Relaxed crystal structures

Sr2MnSbO6 (I4/m), relaxed in HSE06:
{"group": "I4/m", "cell": {"a": 5.433, "c": 8.41}, "sites": [["Sr", "4d", 0, 0.5, 0.25], ["Mn", "2a", 0, 0, 0], ["Sb", "2b", 0, 0, 0.5], ["O", "4e", 0, 0, 0.2684], ["O", "8h", 0.2001, 0.2901, 0]]}

PtCrSbO6 (P42nm), relaxed in HSE06:
{"group": "P4_2nm", "cell": {"a": 4.566, "c": 9.245}, "sites": [["Pt", "2a", 0, 0, 0], ["Cr", "2a", 0, 0, 0.3333], ["Sb", "2a", 0, 0, 0.6657], ["O", "4c", 0.1923, 0.1923, 0.1688], ["O", "4c", 0.1923, 0.1923, 0.4997], ["O", "4c", 0.1935, 0.1935, 0.8318]]}

GdTaO4 (C2/c), relaxed in HSE06:
{"group": "I2/a", "cell": {"a": 5.408, "b": 11.098, "c": 5.079, "beta": 95.74}, "sites": [["Gd", "4e", 0.25, 0.6177, 0], ["Ta", "4e", 0.25, 0.1507, 0], ["O", "8f", 0.0965, 0.4573, 0.2564], ["O", "8f", 0.9884, 0.7186, 0.2799]]}
